Relaxed crystal structures

RbI (Fm-3m), relaxed in r2SCAN+rVV10:
{"group": "Fm-3m", "cell": {"a": 7.302}, "sites": [["Rb", "4a", 0, 0, 0], ["I", "4b", 0.5, 0.5, 0.5]]}

RbI (Cmcm), relaxed in r2SCAN+rVV10:
{"group": "Cmcm", "cell": {"a": 4.569, "b": 13.489, "c": 5.793}, "sites": [["Rb", "4c", 0, 0.3881, 0.25], ["I", "4c", 0, 0.1202, 0.25]]}
